Relaxed structures from a DFT study of interstitial N at the Σ11 (113)[1-10] symmetric tilt grain boundary in fluorite NiSi2

They can include metastable forms and reference structures, such as a clean host or a free molecule. Learned potentials proposed many of the starting structures, and made any amorphous part.

A periodic cell (NNi42Si84), relaxed in r2SCAN with the first 21 atoms held:
127
Lattice="5.7128 -6.3158 0 5.7128 6.3158 0 0 0 23.3645" pbc="T T T"
Si 3.197 -3.366 0
Si 7.006 -3.366 0
Si 5.135 -1.866 0
Si 8.944 -1.866 0
Ni 1.745 0.496 0
Ni 5.553 0.496 0
Ni 9.362 0.496 0
Si 5.102 2.95 0
Si 7.039 4.45 0
Si 3.672 -0.09 1.33
Si 7.48 -0.09 1.33
Si 11.289 -0.09 1.33
Ni 3.865 -2.356 1.942
Ni 7.674 -2.356 1.942
Ni 5.769 3.96 1.942
Ni 3.865 -2.356 21.422
Ni 7.674 -2.356 21.422
Ni 5.769 3.96 21.422
Si 3.672 -0.09 22.034
Si 7.48 -0.09 22.034
Si 11.289 -0.09 22.034
Si 1.887 1.625 2.083
Si 5.685 1.625 2.085
Si 9.501 1.624 2.087
Si 5.753 -2.877 3.058
Si 3.845 3.432 3.053
Si 7.653 3.438 3.053
Ni 5.729 -5.234 3.345
Ni 7.613 1.083 3.344
Ni 3.811 1.085 3.356
Si 3.842 -1.185 3.855
Si 7.646 -1.188 3.859
Si 5.743 5.13 3.854
Si 9.539 0.52 4.536
Si 1.922 0.539 4.577
Si 5.726 0.535 4.571
Ni 1.949 -1.717 5.136
Ni 5.763 -1.714 5.144
Ni 9.561 -1.729 5.134
Si 5.764 -4.026 5.339
Si 7.644 2.285 5.334
Si 3.835 2.28 5.356
Si 3.86 -2.281 6.302
Si 7.667 -2.301 6.337
Si 5.762 4.031 6.298
Ni 9.574 1.706 6.482
Ni 1.941 1.72 6.571
Ni 5.748 1.718 6.56
Si 1.959 -0.533 7.095
Si 5.786 -0.546 7.115
Si 9.585 -0.548 7.095
Si 7.705 1.128 7.731
Si 5.743 -5.146 7.804
Si 3.846 1.201 7.828
Ni 3.877 -1.05 8.328
Ni 7.705 -1.124 8.349
Ni 5.771 5.209 8.326
Si 3.874 -3.413 8.528
Si 5.775 2.891 8.581
Si 7.67 -3.469 8.687
Si 1.982 -1.609 9.529
Si 5.787 -1.673 9.568
Si 9.629 -1.636 9.611
Ni 7.724 2.309 9.613
Ni 5.658 -3.974 9.722
Ni 3.918 2.327 9.849
Si 3.929 0.017 10.389
Si 7.824 0.047 10.374
Si 0.137 0.122 10.351
Si 5.916 1.591 10.811
Si 4.159 -4.435 11.603
Ni 5.883 -0.558 11.644
Si 7.806 3.499 11.634
Si 6.254 -3.001 11.682
Ni 9.686 -0.482 11.69
Ni 2.051 -0.441 11.675
Si 2.487 1.893 11.724
Si 4.451 3.515 11.817
N 6.129 2.917 11.965
Si 5.815 -6.176 13.02
Si 3.959 0.127 13.038
Si 7.688 0.116 13.028
Ni 5.511 -3.945 13.61
Ni 7.419 2.43 13.634
Ni 3.692 2.39 13.659
Si 5.719 -1.626 13.772
Si 9.498 -1.558 13.824
Si 1.945 -1.522 13.798
Si 3.665 -3.389 14.726
Si 7.488 -3.436 14.734
Si 5.586 2.909 14.848
Ni 3.81 -1.036 15.042
Ni 5.702 5.259 15.05
Ni 7.586 -1.078 15.053
Si 5.632 -5.105 15.547
Si 7.511 1.203 15.531
Si 3.741 1.216 15.585
Si 1.88 -0.506 16.27
Si 5.685 -0.52 16.279
Si 9.489 -0.517 16.27
Ni 1.82 1.739 16.831
Ni 9.421 1.745 16.796
Ni 5.637 1.731 16.875
Si 3.783 -2.264 17.035
Si 7.587 -2.275 17.045
Si 5.686 4.054 17.069
Si 5.63 -4.017 18.007
Si 3.73 2.305 18.029
Si 7.551 2.302 18.032
Ni 1.89 -1.7 18.231
Ni 5.689 -1.712 18.237
Ni 9.496 -1.699 18.237
Si 1.854 0.548 18.799
Si 5.668 0.537 18.817
Si 9.465 0.555 18.786
Si 3.785 -1.174 19.512
Si 7.59 -1.178 19.51
Si 5.689 5.142 19.512
Ni 5.655 -5.222 20.011
Ni 3.754 1.094 20.024
Ni 7.571 1.09 20.03
Si 5.733 -2.876 20.306
Si 3.829 3.445 20.309
Si 7.64 3.443 20.306
Si 1.836 1.627 21.275
Si 5.65 1.627 21.277
Si 9.461 1.627 21.281

A periodic cell (NNi42Si84), relaxed in r2SCAN with the first 21 atoms held:
127
Lattice="5.7128 -6.3158 0 5.7128 6.3158 0 0 0 23.3645" pbc="T T T"
Si 3.197 -3.366 0
Si 7.006 -3.366 0
Si 5.135 -1.866 0
Si 8.944 -1.866 0
Ni 1.745 0.496 0
Ni 5.553 0.496 0
Ni 9.362 0.496 0
Si 5.102 2.95 0
Si 7.039 4.45 0
Si 3.672 -0.09 1.33
Si 7.48 -0.09 1.33
Si 11.289 -0.09 1.33
Ni 3.865 -2.356 1.942
Ni 7.674 -2.356 1.942
Ni 5.769 3.96 1.942
Ni 3.865 -2.356 21.422
Ni 7.674 -2.356 21.422
Ni 5.769 3.96 21.422
Si 3.672 -0.09 22.034
Si 7.48 -0.09 22.034
Si 11.289 -0.09 22.034
Si 1.86 1.625 2.09
Si 5.667 1.624 2.089
Si 9.475 1.623 2.089
Si 3.839 3.436 3.048
Si 5.738 -2.878 3.063
Si 7.649 3.441 3.07
Ni 3.783 1.085 3.348
Ni 5.686 -5.231 3.351
Ni 7.587 1.087 3.354
Si 3.815 -1.188 3.864
Si 7.616 -1.184 3.86
Si 5.732 5.131 3.86
Si 1.889 0.531 4.564
Si 5.691 0.531 4.573
Si 9.501 0.547 4.575
Ni 5.714 -1.719 5.149
Ni 9.542 -1.712 5.111
Ni 1.933 -1.716 5.161
Si 3.791 2.297 5.344
Si 5.69 -4.029 5.354
Si 7.593 2.287 5.36
Si 7.636 -2.291 6.291
Si 5.722 4.013 6.305
Si 3.828 -2.268 6.378
Ni 1.891 1.715 6.529
Ni 5.682 1.71 6.54
Ni 9.493 1.739 6.558
Si 1.953 -0.538 7.135
Si 5.721 -0.537 7.126
Si 9.553 -0.532 7.075
Si 5.705 -5.172 7.776
Si 3.791 1.212 7.834
Si 7.591 1.183 7.823
Ni 7.662 -1.083 8.264
Ni 5.75 5.203 8.29
Ni 3.864 -1.058 8.441
Si 7.527 -3.418 8.584
Si 5.648 2.88 8.612
Si 3.751 -3.452 8.673
Si 5.818 -1.752 9.568
Si 1.915 -1.68 9.595
Si 9.571 -1.558 9.552
Ni 5.641 -4.074 9.708
Ni 3.688 2.47 9.708
Ni 7.476 2.306 9.783
Si 0.175 0.029 10.34
Si 7.819 0.062 10.337
Si 3.862 0.242 10.34
Si 4.361 -4.5 11.685
Si 6.36 -3.144 11.682
Ni 6.279 -0.979 11.681
Ni 2.106 -0.538 11.682
Ni 9.742 -0.488 11.683
N 5.069 0.521 11.679
Si 2.489 1.841 11.682
Si 6.14 1.996 11.682
Si 8.254 3.357 11.682
Si 4.333 3.51 11.681
Si 0.176 0.027 13.027
Si 7.815 0.057 13.029
Si 3.864 0.239 13.021
Ni 7.478 2.303 13.582
Ni 5.646 -4.076 13.659
Ni 3.696 2.466 13.655
Si 5.824 -1.755 13.794
Si 1.918 -1.684 13.77
Si 9.576 -1.56 13.812
Si 3.755 -3.455 14.692
Si 7.533 -3.422 14.781
Si 5.653 2.878 14.755
Ni 3.868 -1.062 14.919
Ni 7.667 -1.089 15.099
Ni 5.753 5.198 15.075
Si 3.796 1.207 15.53
Si 7.594 1.179 15.541
Si 5.709 -5.176 15.589
Si 1.957 -0.54 16.229
Si 5.724 -0.539 16.235
Si 9.555 -0.534 16.289
Ni 1.895 1.712 16.834
Ni 5.685 1.707 16.824
Ni 9.495 1.736 16.806
Si 3.832 -2.27 16.985
Si 7.641 -2.294 17.073
Si 5.724 4.01 17.061
Si 5.694 -4.03 18.009
Si 3.794 2.296 18.021
Si 7.596 2.286 18.005
Ni 1.937 -1.717 18.203
Ni 5.717 -1.719 18.213
Ni 9.544 -1.712 18.255
Si 1.891 0.53 18.799
Si 5.694 0.529 18.791
Si 9.502 0.546 18.79
Si 3.817 -1.188 19.5
Si 7.616 -1.182 19.503
Si 5.734 5.133 19.504
Ni 5.689 -5.229 20.014
Ni 3.785 1.084 20.018
Ni 7.589 1.088 20.011
Si 5.739 -2.877 20.299
Si 3.841 3.434 20.315
Si 7.649 3.44 20.294
Si 1.861 1.625 21.274
Si 5.669 1.625 21.275
Si 9.476 1.624 21.275

A periodic cell (NNi42Si84), relaxed in r2SCAN with the first 21 atoms held:
127
Lattice="5.7128 -6.3158 0 5.7128 6.3158 0 0 0 23.3645" pbc="T T T"
Si 3.197 -3.366 0
Si 7.006 -3.366 0
Si 5.135 -1.866 0
Si 8.944 -1.866 0
Ni 1.745 0.496 0
Ni 5.553 0.496 0
Ni 9.362 0.496 0
Si 5.102 2.95 0
Si 7.039 4.45 0
Si 3.672 -0.09 1.33
Si 7.48 -0.09 1.33
Si 11.289 -0.09 1.33
Ni 3.865 -2.356 1.942
Ni 7.674 -2.356 1.942
Ni 5.769 3.96 1.942
Ni 3.865 -2.356 21.422
Ni 7.674 -2.356 21.422
Ni 5.769 3.96 21.422
Si 3.672 -0.09 22.034
Si 7.48 -0.09 22.034
Si 11.289 -0.09 22.034
Si 1.866 1.623 2.089
Si 5.673 1.623 2.087
Si 9.482 1.622 2.09
Si 3.843 3.416 3.039
Si 5.742 -2.894 3.053
Si 7.649 3.423 3.058
Ni 5.697 -5.242 3.348
Ni 3.789 1.07 3.344
Ni 7.594 1.072 3.344
Si 3.816 -1.203 3.863
Si 7.627 -1.199 3.861
Si 5.737 5.119 3.857
Si 1.898 0.499 4.554
Si 5.7 0.508 4.559
Si 9.508 0.516 4.558
Ni 1.929 -1.749 5.146
Ni 5.721 -1.745 5.136
Ni 9.56 -1.742 5.102
Si 5.706 -4.049 5.346
Si 3.804 2.268 5.34
Si 7.601 2.257 5.352
Si 3.824 -2.31 6.347
Si 7.654 -2.344 6.257
Si 5.733 3.973 6.312
Ni 1.904 1.671 6.517
Ni 5.691 1.676 6.53
Ni 9.509 1.701 6.527
Si 1.946 -0.582 7.121
Si 5.733 -0.555 7.095
Si 9.58 -0.572 7.072
Si 5.715 -5.25 7.745
Si 7.601 1.133 7.809
Si 3.809 1.158 7.839
Ni 7.685 -1.125 8.199
Ni 5.772 5.133 8.319
Ni 3.849 -1.112 8.391
Si 3.736 -3.516 8.64
Si 7.587 -3.503 8.572
Si 5.693 2.816 8.619
Si 5.775 -1.931 9.283
Si 1.95 -1.694 9.625
Si 9.557 -1.616 9.576
Ni 5.627 -4.158 9.663
Ni 3.748 2.396 9.727
Ni 7.53 2.236 9.776
Si 0.088 -0.019 10.364
Si 3.915 0.131 10.386
Si 7.691 -0.132 10.494
N 6.516 -1.521 10.843
Si 4.355 -4.438 11.618
Si 6.441 -3.164 11.55
Ni 1.999 -0.541 11.713
Ni 9.616 -0.481 11.744
Si 2.571 1.789 11.668
Si 4.374 3.445 11.703
Si 8.213 3.365 11.712
Si 6.248 1.976 11.76
Ni 5.633 -0.191 11.954
Si 5.799 -6.164 13.023
Si 3.803 0.149 13.147
Si 7.682 0.202 13.12
Ni 5.662 -3.842 13.571
Ni 3.704 2.422 13.664
Ni 7.556 2.453 13.698
Si 1.909 -1.562 13.831
Si 9.503 -1.571 13.823
Si 5.69 -1.532 13.867
Si 3.784 -3.351 14.763
Si 7.551 -3.342 14.763
Si 5.646 2.955 14.766
Ni 3.766 -1.021 15.145
Ni 7.618 -1.018 15.114
Ni 5.689 5.313 15.055
Si 5.684 -5.044 15.519
Si 3.776 1.253 15.584
Si 7.599 1.252 15.587
Si 1.86 -0.477 16.303
Si 5.695 -0.48 16.288
Si 9.516 -0.475 16.299
Ni 1.86 1.78 16.832
Ni 5.682 1.779 16.844
Ni 9.506 1.776 16.84
Si 3.791 -2.245 17.091
Si 7.608 -2.237 17.077
Si 5.7 4.088 17.052
Si 5.684 -3.98 18.032
Si 3.773 2.329 18.029
Si 7.592 2.331 18.027
Ni 1.881 -1.682 18.261
Ni 5.704 -1.672 18.253
Ni 9.518 -1.683 18.254
Si 1.873 0.571 18.798
Si 5.686 0.575 18.805
Si 9.502 0.569 18.801
Si 3.793 -1.159 19.52
Si 7.607 -1.159 19.52
Si 5.697 5.157 19.525
Ni 5.683 -5.208 20.025
Ni 3.772 1.105 20.022
Ni 7.591 1.105 20.021
Si 5.741 -2.859 20.314
Si 3.837 3.453 20.314
Si 7.644 3.452 20.316
Si 1.856 1.632 21.283
Si 5.664 1.632 21.276
Si 9.475 1.632 21.282

A periodic cell (NNi42Si84), relaxed in r2SCAN with the first 21 atoms held:
127
Lattice="5.7128 -6.3158 0 5.7128 6.3158 0 0 0 23.3645" pbc="T T T"
Si 3.197 -3.366 0
Si 7.006 -3.366 0
Si 5.135 -1.866 0
Si 8.944 -1.866 0
Ni 1.745 0.496 0
Ni 5.553 0.496 0
Ni 9.362 0.496 0
Si 5.102 2.95 0
Si 7.039 4.45 0
Si 3.672 -0.09 1.33
Si 7.48 -0.09 1.33
Si 11.289 -0.09 1.33
Ni 3.865 -2.356 1.942
Ni 7.674 -2.356 1.942
Ni 5.769 3.96 1.942
Ni 3.865 -2.356 21.422
Ni 7.674 -2.356 21.422
Ni 5.769 3.96 21.422
Si 3.672 -0.09 22.034
Si 7.48 -0.09 22.034
Si 11.289 -0.09 22.034
Si 1.853 1.624 2.091
Si 5.664 1.624 2.091
Si 9.472 1.624 2.089
Si 5.739 -2.88 3.061
Si 3.834 3.436 3.06
Si 7.644 3.435 3.059
Ni 5.677 -5.231 3.355
Ni 3.774 1.084 3.354
Ni 7.587 1.083 3.352
Si 3.8 -1.185 3.862
Si 7.607 -1.187 3.862
Si 5.7 5.13 3.86
Si 1.874 0.539 4.574
Si 5.687 0.533 4.57
Si 9.492 0.533 4.577
Ni 1.898 -1.716 5.136
Ni 5.708 -1.719 5.144
Ni 9.512 -1.72 5.142
Si 5.674 -4.026 5.356
Si 3.773 2.288 5.355
Si 7.588 2.29 5.351
Si 3.799 -2.293 6.319
Si 7.609 -2.282 6.339
Si 5.705 4.024 6.318
Ni 5.686 1.72 6.536
Ni 1.86 1.728 6.551
Ni 9.482 1.718 6.555
Si 1.887 -0.525 7.087
Si 5.71 -0.53 7.106
Si 9.502 -0.538 7.109
Si 5.671 -5.134 7.825
Si 3.781 1.187 7.804
Si 7.582 1.192 7.834
Ni 3.806 -1.08 8.302
Ni 7.612 -1.078 8.35
Ni 5.705 5.22 8.318
Si 3.736 -3.421 8.636
Si 7.543 -3.441 8.643
Si 5.649 2.868 8.614
Si 1.93 -1.591 9.529
Si 5.709 -1.641 9.573
Si 9.528 -1.647 9.587
Ni 3.723 2.328 9.74
Ni 5.578 -3.98 9.766
Ni 7.539 2.388 9.765
Si 0.083 0.045 10.319
Si 3.877 0.061 10.344
Si 7.728 0.106 10.372
Si 6.158 1.799 11.644
Si 4.528 -4.607 11.713
Si 6.339 -2.932 11.656
Ni 1.954 -0.466 11.688
Ni 5.801 -0.541 11.656
Ni 9.63 -0.544 11.701
Si 2.449 1.868 11.707
Si 4.362 3.373 11.682
Si 7.837 3.554 11.677
N 3.457 -3.497 12.526
Si 7.67 0.012 13.004
Si 3.904 0.073 12.989
Si 0.081 0.068 13.057
Ni 5.872 -4.012 13.646
Ni 3.786 2.324 13.628
Ni 7.524 2.295 13.591
Si 5.765 -1.653 13.761
Si 9.526 -1.658 13.799
Si 1.838 -1.572 13.837
Si 3.837 -3.355 14.426
Si 7.676 -3.438 14.818
Si 5.691 2.867 14.754
Ni 3.798 -1.121 14.988
Ni 7.618 -1.101 15.053
Ni 5.685 5.219 15.065
Si 7.645 1.176 15.54
Si 5.734 -5.133 15.569
Si 3.817 1.147 15.55
Si 5.708 -0.557 16.244
Si 1.905 -0.545 16.269
Si 9.516 -0.524 16.267
Ni 5.717 1.7 16.807
Ni 9.535 1.732 16.784
Ni 1.932 1.695 16.856
Si 3.821 -2.295 17.015
Si 7.632 -2.3 17.062
Si 5.717 4.008 17.056
Si 5.71 -4.024 17.996
Si 3.825 2.284 18.024
Si 7.63 2.284 17.982
Ni 1.909 -1.728 18.228
Ni 5.725 -1.716 18.227
Ni 9.53 -1.716 18.232
Si 1.904 0.523 18.817
Si 5.714 0.53 18.792
Si 9.521 0.544 18.776
Si 3.812 -1.194 19.492
Si 7.621 -1.18 19.507
Si 5.716 5.133 19.506
Ni 5.696 -5.226 20.011
Ni 3.807 1.078 20.02
Ni 7.612 1.09 20.002
Si 5.742 -2.877 20.301
Si 3.84 3.431 20.308
Si 7.649 3.433 20.302
Si 1.87 1.626 21.272
Si 5.686 1.626 21.273
Si 9.485 1.626 21.273

A periodic cell (NNi42Si84), relaxed in r2SCAN with the first 21 atoms held:
127
Lattice="5.7128 -6.3158 0 5.7128 6.3158 0 0 0 23.3645" pbc="T T T"
Si 3.197 -3.366 0
Si 7.006 -3.366 0
Si 5.135 -1.866 0
Si 8.944 -1.866 0
Ni 1.745 0.496 0
Ni 5.553 0.496 0
Ni 9.362 0.496 0
Si 5.102 2.95 0
Si 7.039 4.45 0
Si 3.672 -0.09 1.33
Si 7.48 -0.09 1.33
Si 11.289 -0.09 1.33
Ni 3.865 -2.356 1.942
Ni 7.674 -2.356 1.942
Ni 5.769 3.96 1.942
Ni 3.865 -2.356 21.422
Ni 7.674 -2.356 21.422
Ni 5.769 3.96 21.422
Si 3.672 -0.09 22.034
Si 7.48 -0.09 22.034
Si 11.289 -0.09 22.034
Si 1.866 1.626 2.088
Si 5.671 1.625 2.087
Si 9.482 1.625 2.088
Si 3.837 3.433 3.043
Si 5.74 -2.876 3.066
Si 7.649 3.439 3.057
Ni 3.789 1.084 3.346
Ni 7.594 1.085 3.345
Ni 5.698 -5.228 3.35
Si 3.809 -1.186 3.86
Si 7.599 -1.182 3.859
Si 5.716 5.135 3.855
Si 1.897 0.532 4.57
Si 5.697 0.53 4.562
Si 9.508 0.545 4.562
Ni 1.92 -1.718 5.138
Ni 9.511 -1.713 5.1
Ni 5.702 -1.716 5.159
Si 3.799 2.296 5.342
Si 7.606 2.29 5.341
Si 5.71 -4.027 5.355
Si 7.626 -2.303 6.31
Si 5.707 4.024 6.272
Si 3.803 -2.265 6.369
Ni 1.914 1.714 6.538
Ni 5.699 1.714 6.526
Ni 9.512 1.738 6.537
Si 1.921 -0.531 7.112
Si 5.682 -0.538 7.132
Si 9.494 -0.533 7.063
Si 5.715 -5.116 7.793
Si 7.611 1.137 7.768
Si 3.809 1.214 7.841
Ni 5.692 5.253 8.219
Ni 7.607 -1.123 8.298
Ni 3.784 -1.055 8.426
Si 7.625 -3.451 8.625
Si 3.785 -3.442 8.642
Si 5.758 2.916 8.566
Si 1.84 -1.762 9.534
Si 5.739 -1.659 9.595
Si 9.558 -1.552 9.551
Ni 5.691 -3.983 9.743
Ni 7.583 2.23 9.697
Ni 3.865 2.487 9.708
Si 5.739 -6.257 10.263
Si 7.745 0.031 10.332
Si 4.097 0.253 10.328
Si 4.407 -4.482 11.683
Si 6.321 -2.949 11.682
Ni 1.516 -0.974 11.683
Ni 5.896 -0.551 11.681
Ni 9.633 -0.485 11.682
N 2.907 0.4 11.683
Si 6.287 1.759 11.682
Si 2.645 2.192 11.684
Si 8.191 3.24 11.682
Si 4.641 3.491 11.683
Si 7.743 0.031 13.033
Si 4.095 0.249 13.04
Si 5.739 -6.258 13.103
Ni 5.69 -3.985 13.622
Ni 7.581 2.229 13.668
Ni 3.865 2.485 13.658
Si 1.838 -1.764 13.832
Si 5.736 -1.66 13.768
Si 9.558 -1.554 13.813
Si 7.625 -3.454 14.741
Si 3.783 -3.444 14.723
Si 5.758 2.918 14.8
Ni 3.782 -1.058 14.941
Ni 7.605 -1.127 15.064
Ni 5.69 5.252 15.147
Si 3.807 1.21 15.525
Si 5.715 -5.117 15.572
Si 7.61 1.133 15.597
Si 5.681 -0.54 16.232
Si 1.92 -0.531 16.254
Si 9.492 -0.533 16.302
Ni 1.913 1.713 16.828
Ni 5.698 1.711 16.838
Ni 9.511 1.735 16.828
Si 3.801 -2.268 16.997
Si 7.626 -2.305 17.055
Si 5.706 4.022 17.094
Si 5.709 -4.028 18.01
Si 3.799 2.297 18.022
Si 7.606 2.289 18.022
Ni 1.918 -1.719 18.226
Ni 5.703 -1.717 18.205
Ni 9.511 -1.714 18.265
Si 1.897 0.53 18.794
Si 5.698 0.527 18.802
Si 9.509 0.543 18.803
Si 3.807 -1.186 19.503
Si 7.599 -1.181 19.505
Si 5.716 5.136 19.509
Ni 5.7 -5.227 20.015
Ni 3.79 1.083 20.017
Ni 7.595 1.085 20.02
Si 5.74 -2.876 20.297
Si 3.837 3.43 20.32
Si 7.648 3.437 20.307
Si 1.867 1.627 21.277
Si 5.671 1.625 21.277
Si 9.483 1.625 21.276

A periodic cell (NNi42Si84), relaxed in r2SCAN with the first 21 atoms held:
127
Lattice="5.7128 -6.3158 0 5.7128 6.3158 0 0 0 23.3645" pbc="T T T"
Si 3.197 -3.366 0
Si 7.006 -3.366 0
Si 5.135 -1.866 0
Si 8.944 -1.866 0
Ni 1.745 0.496 0
Ni 5.553 0.496 0
Ni 9.362 0.496 0
Si 5.102 2.95 0
Si 7.039 4.45 0
Si 3.672 -0.09 1.33
Si 7.48 -0.09 1.33
Si 11.289 -0.09 1.33
Ni 3.865 -2.356 1.942
Ni 7.674 -2.356 1.942
Ni 5.769 3.96 1.942
Ni 3.865 -2.356 21.422
Ni 7.674 -2.356 21.422
Ni 5.769 3.96 21.422
Si 3.672 -0.09 22.034
Si 7.48 -0.09 22.034
Si 11.289 -0.09 22.034
Si 1.878 1.627 2.085
Si 5.697 1.627 2.088
Si 9.505 1.628 2.081
Si 5.75 -2.875 3.053
Si 7.659 3.447 3.062
Si 3.847 3.451 3.06
Ni 3.81 1.092 3.344
Ni 7.642 1.091 3.348
Ni 5.713 -5.227 3.351
Si 3.842 -1.177 3.856
Si 7.656 -1.175 3.851
Si 5.75 5.137 3.857
Si 5.738 0.542 4.544
Si 1.918 0.546 4.563
Si 9.546 0.557 4.591
Ni 1.96 -1.701 5.144
Ni 5.757 -1.709 5.126
Ni 9.575 -1.696 5.149
Si 5.74 -4.017 5.346
Si 3.844 2.302 5.334
Si 7.679 2.304 5.345
Si 3.869 -2.275 6.338
Si 7.667 -2.257 6.295
Si 5.775 4.061 6.323
Ni 1.935 1.737 6.535
Ni 5.776 1.737 6.49
Ni 9.577 1.747 6.588
Si 1.984 -0.523 7.11
Si 5.781 -0.516 7.084
Si 9.591 -0.507 7.112
Si 3.893 1.162 7.717
Si 5.777 -5.086 7.846
Si 7.658 1.216 7.822
Ni 3.905 -1.091 8.341
Ni 7.678 -1.055 8.32
Ni 5.8 5.293 8.349
Si 7.671 -3.378 8.551
Si 5.775 2.921 8.557
Si 3.888 -3.432 8.698
Si 9.605 -1.59 9.547
Si 2.008 -1.616 9.587
Si 5.832 -1.581 9.618
Ni 3.851 2.363 9.576
Ni 7.591 2.393 9.75
Ni 5.876 -3.928 9.857
Si 7.781 0.147 10.342
Si 0.188 0.075 10.383
Si 4.035 0.109 10.351
Si 2.184 1.717 10.934
Ni 9.704 -0.388 11.617
Si 4.252 3.413 11.587
Si 4.44 -4.386 11.685
Ni 2.153 -0.486 11.698
Ni 5.905 -0.441 11.719
Si 6.239 1.947 11.655
Si 8.271 3.383 11.696
Si 6.421 -2.797 11.821
Ni 2.603 2.685 12.925
Si 0.116 0.049 13.013
Si 7.764 0.16 13.016
Si 3.993 0.033 13.056
Ni 5.713 -3.98 13.632
Ni 7.497 2.374 13.606
Si 9.357 -1.611 13.659
Si 1.877 -1.633 13.77
Si 5.658 -1.587 13.864
N 4.107 1.574 14.005
Si 5.516 2.672 14.586
Si 3.745 -3.492 14.727
Si 7.401 -3.273 14.906
Ni 5.545 5.058 14.942
Ni 3.723 -1.194 15.097
Ni 7.52 -0.986 15.1
Si 5.608 -5.235 15.525
Si 7.516 1.237 15.558
Si 3.717 1.027 15.668
Si 1.77 -0.627 16.2
Si 9.456 -0.562 16.259
Si 5.619 -0.526 16.31
Ni 1.825 1.682 16.768
Ni 5.595 1.734 16.815
Ni 9.459 1.68 16.819
Si 5.636 4.004 17.023
Si 3.771 -2.35 17.078
Si 7.565 -2.264 17.104
Si 5.644 -4.04 18.006
Si 3.719 2.283 18.027
Si 7.539 2.282 17.986
Ni 1.854 -1.723 18.213
Ni 9.473 -1.736 18.241
Ni 5.672 -1.724 18.257
Si 1.861 0.524 18.785
Si 5.658 0.538 18.798
Si 9.472 0.514 18.794
Si 3.758 -1.188 19.504
Si 7.577 -1.173 19.528
Si 5.673 5.115 19.495
Ni 5.667 -5.242 20
Ni 3.755 1.083 20.021
Ni 7.567 1.098 20.002
Si 5.733 -2.896 20.314
Si 3.829 3.428 20.318
Si 7.632 3.437 20.299
Si 1.838 1.621 21.275
Si 5.651 1.624 21.275
Si 9.461 1.622 21.27

A slab (NNi42Si84), relaxed in r2SCAN with the first 21 atoms held:
127
Lattice="5.7128 -6.3158 0 5.7128 6.3158 0 0 0 35.05" pbc="T T F"
Ni 3.911 -2.376 16.39
Ni 7.72 -2.376 16.39
Ni 5.816 3.94 16.39
Si 3.719 -0.104 16.989
Si 7.528 -0.104 16.989
Si 5.624 6.212 16.989
Si 3.239 -3.394 18.323
Si 7.047 -3.394 18.323
Si 5.179 -1.893 18.329
Si 8.988 -1.893 18.329
Ni 1.791 0.472 18.328
Ni 5.599 0.472 18.328
Ni 9.408 0.472 18.328
Si 5.143 2.922 18.323
Si 7.084 4.423 18.329
Si 3.718 -0.099 19.673
Si 7.527 -0.099 19.673
Si 5.623 6.217 19.673
Ni 3.9 -2.373 20.252
Ni 7.709 -2.373 20.252
Ni 5.804 3.943 20.252
Si 5.751 -2.815 6.496
Si 3.847 3.501 6.497
Si 7.656 3.5 6.497
Ni 1.943 -0.483 6.909
Ni 5.752 -0.482 6.909
Ni 9.56 -0.482 6.909
Si 1.938 1.875 7.085
Si 5.746 1.875 7.084
Si 9.555 1.875 7.084
Si 5.753 -6.23 7.939
Si 3.848 0.086 7.939
Si 7.657 0.086 7.939
Ni 5.747 -3.958 8.576
Ni 3.843 2.358 8.576
Ni 7.652 2.358 8.577
Si 1.941 -1.66 8.811
Si 5.749 -1.66 8.811
Si 9.558 -1.66 8.811
Si 3.843 -3.405 9.695
Si 7.652 -3.405 9.695
Si 5.747 2.91 9.696
Ni 3.846 -1.09 10.038
Ni 7.655 -1.09 10.038
Ni 5.75 5.226 10.038
Si 5.743 -5.142 10.489
Si 3.839 1.173 10.49
Si 7.648 1.173 10.49
Si 1.942 -0.551 11.232
Si 5.75 -0.551 11.232
Si 9.559 -0.551 11.232
Ni 1.932 1.725 11.746
Ni 5.741 1.724 11.747
Ni 9.55 1.724 11.746
Si 3.851 -2.285 12.031
Si 7.659 -2.285 12.031
Si 5.755 4.03 12.031
Si 5.741 -4.031 12.958
Si 3.837 2.284 12.958
Si 7.646 2.284 12.957
Ni 1.946 -1.725 13.213
Ni 5.755 -1.725 13.213
Ni 9.564 -1.725 13.213
Si 1.933 0.533 13.733
Si 5.742 0.533 13.734
Si 9.551 0.533 13.733
Si 3.847 -1.197 14.479
Si 7.656 -1.197 14.479
Si 5.752 5.119 14.479
Ni 5.735 -5.24 14.961
Ni 3.831 1.076 14.96
Ni 7.64 1.075 14.959
Si 5.788 -2.892 15.271
Si 3.883 3.424 15.27
Si 7.692 3.423 15.27
Si 1.907 1.608 16.233
Si 5.716 1.607 16.232
Si 9.522 1.607 16.232
Si 1.899 1.614 20.426
Si 5.709 1.612 20.423
Si 9.512 1.612 20.426
Si 5.774 -2.892 21.373
Si 3.873 3.427 21.383
Si 7.677 3.428 21.393
Ni 5.723 -5.232 21.692
Ni 3.827 1.083 21.69
Ni 7.63 1.09 21.709
Si 3.823 -1.194 22.169
Si 7.646 -1.19 22.166
Si 5.742 5.121 22.172
Si 1.925 0.534 22.905
Si 5.729 0.546 22.94
Si 9.544 0.54 22.936
Ni 5.731 -1.721 23.4
Ni 9.56 -1.719 23.426
Ni 1.925 -1.721 23.452
Si 5.726 -4.024 23.699
Si 3.827 2.293 23.697
Si 7.632 2.296 23.724
Si 3.849 -2.285 24.623
Si 7.637 -2.301 24.57
Si 5.729 4.054 24.663
Ni 1.92 1.722 24.871
Ni 9.548 1.743 24.917
Ni 5.717 1.762 24.927
Si 1.919 -0.544 25.428
Si 5.722 -0.535 25.392
Si 9.562 -0.543 25.427
Si 7.634 1.139 26.131
Si 5.752 -5.111 26.174
Si 3.803 1.192 26.164
Ni 7.621 -1.114 26.465
Ni 3.856 -1.091 26.562
Ni 5.72 5.248 26.644
Si 7.657 -3.366 26.965
Si 3.875 -3.399 27.07
Si 5.727 2.916 27.088
Si 1.947 -1.795 27.722
Si 9.491 -1.6 27.944
Si 5.733 -1.556 28.003
Ni 7.661 2.252 28.029
Ni 5.817 -3.879 28.071
Ni 3.79 2.406 28.064
Si 7.656 0.003 28.555
Si 3.639 0.197 28.59
Si 0.442 0.26 28.626
N 2.025 -0.506 28.921
